Relaxed structures from a DFT study of F on O's site in amorphous InGaZnO4 (cooled at 270 K/ps)

They can include metastable forms and reference structures, such as a clean host or a free molecule. Learned potentials proposed many of the starting structures, and made any amorphous part.

A periodic cell (24 Ga, 24 In, 96 O and 24 Zn atoms), relaxed in r2SCAN:
168
Lattice="13.0541 0 0 0 13.0541 0 0 0 13.0541" pbc="T T T"
O 11.277 3.825 0.345
O 4.335 11.869 0.347
O 9.914 11.891 0.408
In 4.698 7.002 0.476
O 7.299 10.21 0.611
O 9.739 8.106 0.765
Zn 3.384 3.766 0.88
Zn 6.505 4.622 0.878
O 0.248 12.191 1
In 2.406 12.476 0.965
O 2.131 10.181 1.094
Zn 9.347 0.61 1.169
O 0.516 2.217 1.233
O 4.74 9.261 1.224
In 9.274 10.078 1.237
O 3.557 1.908 1.374
O 8.68 4.664 1.537
Ga 0.329 10.163 1.537
Zn 5.534 1.694 1.558
Ga 11.77 2.49 1.555
O 6.147 6.301 1.757
Zn 12.24 7.024 1.75
In 5.762 11.063 1.81
O 0.48 5.359 1.911
Zn 9.378 6.453 1.962
O 11.1 0.776 2.195
O 3.109 7.264 2.2
Ga 3.179 9.093 2.259
O 6.148 3.338 2.36
O 12.961 8.624 2.463
O 5.732 0.061 2.622
Ga 12.586 12.829 2.648
O 2.964 4.373 2.71
O 8.459 1.428 2.767
Ga 2.008 5.951 2.825
In 1.94 2.149 2.938
Zn 8.046 3.427 2.917
O 2.62 12.978 2.93
O 11.054 6.244 3.056
O 10.066 10.081 3.122
O 11.448 3.116 3.235
O 13.015 11.104 3.275
Ga 6.622 6.532 3.482
Zn 4.679 3.843 3.558
O 3.214 10.246 3.619
O 6.905 10.898 3.607
O 8.402 6.675 3.651
In 12.509 4.799 3.824
Zn 4.202 0.378 3.905
O 0.416 0.715 3.917
In 7.247 0.118 4.081
In 10.107 1.757 4.127
In 11.891 9.341 4.132
Zn 1.764 11.636 4.076
O 5.831 8.024 4.265
O 3.666 2.267 4.375
O 1.016 6.308 4.371
O 5.58 5.302 4.501
O 0.943 3.303 4.643
O 9.019 3.634 4.635
Ga 9.304 10.795 4.625
O 9.176 12.649 4.649
Ga 6.524 9.611 4.917
In 9.944 6.319 5.017
Zn 12.988 1.783 5.443
O 5.32 12.915 5.448
O 7.119 1.905 5.495
In 4.487 6.824 5.453
O 10.93 8.106 5.487
Zn 3.155 9.807 5.47
O 11.471 4.982 5.631
O 0.469 9.281 5.586
Ga 1.114 7.558 5.742
O 8.198 9.785 5.703
O 10.918 10.802 5.667
O 2.897 7.988 5.842
O 2.603 11.677 5.888
O 11.163 1.489 5.973
In 2.568 3.088 6.036
O 5.13 9.858 6.129
Ga 8.127 3.346 6.19
O 3.462 5.05 6.327
Zn 10.527 12.534 6.432
Ga 5.738 1.322 6.498
Zn 5.199 4.412 6.728
Zn 4.541 11.675 6.745
O 8.954 6.864 6.818
Zn 9.548 8.726 6.757
O 1.323 1.418 6.943
Zn 12.388 10.232 6.877
Zn 1.288 12.515 7.02
O 4.451 2.524 7.132
O 6.986 4.441 7.084
In 12.634 4.856 7.24
O 5.368 6.9 7.346
O 9.215 0.459 7.423
O 0.844 6.649 7.355
O 12.33 12.207 7.517
O 9.246 3.244 7.739
O 1.424 3.926 7.734
Ga 10.494 1.845 7.774
In 7.327 6.475 7.932
Zn 2.523 5.635 7.974
In 5.014 8.862 8.102
O 6.094 0.633 8.168
O 12.087 2.969 8.359
O 4.683 10.931 8.514
Ga 1.053 2.291 8.638
O 12.664 9.285 8.577
O 9.742 9.71 8.572
O 1.716 11.677 8.684
Zn 7.927 0.193 8.752
O 7 8.539 8.769
O 11.917 5.705 9.044
Zn 12.951 7.315 9.008
O 3.171 8.434 8.975
In 4.641 1.744 9.169
Ga 12.212 12.778 9.279
O 10.764 0.874 9.429
Ga 8.514 3.707 9.402
In 1.682 9.774 9.443
Ga 8.138 9.762 9.496
O 7.678 5.309 9.626
O 7.456 11.516 9.649
O 2.684 2.268 9.719
Ga 11.214 9.752 9.657
O 3.062 5.591 9.786
O 0.538 0.861 9.85
Ga 11.701 4.112 9.886
Ga 5.612 11.494 9.967
O 7.956 2.024 10.159
In 2.36 12.736 10.318
O 11.765 11.364 10.428
O 4.538 12.988 10.438
O 10.047 3.669 10.536
O 5.286 3.071 10.582
Zn 2.91 7.301 10.565
O 0.902 8.048 10.576
O 11.144 8.413 10.954
O 12.942 3.649 11.109
In 3.525 4.103 11.078
In 10.183 1.654 11.235
O 8.498 9.059 11.249
O 2.255 10.811 11.197
O 5.528 10.155 11.278
Zn 7.429 5.968 11.439
Ga 6.803 2.538 11.578
Ga 9.728 7.737 12.003
Ga 12.757 8.328 11.951
In 0.749 1.939 12.097
O 9.346 5.965 12.066
O 2.352 0.567 12.228
O 11.918 0.886 12.183
O 6.369 7.404 12.177
Ga 6.852 9.169 12.176
O 7.463 4.115 12.272
O 3.333 7.921 12.273
Zn 4.511 0.49 12.358
In 3.688 9.97 12.422
O 1.996 3.796 12.513
In 11.79 11.88 12.52
O 6.134 1.357 12.78
O 9.184 2.108 12.944
In 0.107 4.808 12.918
O 4.558 4.915 12.875
O 12.519 6.793 12.881
Ga 9.393 4.151 12.952
O 12.471 9.87 12.958
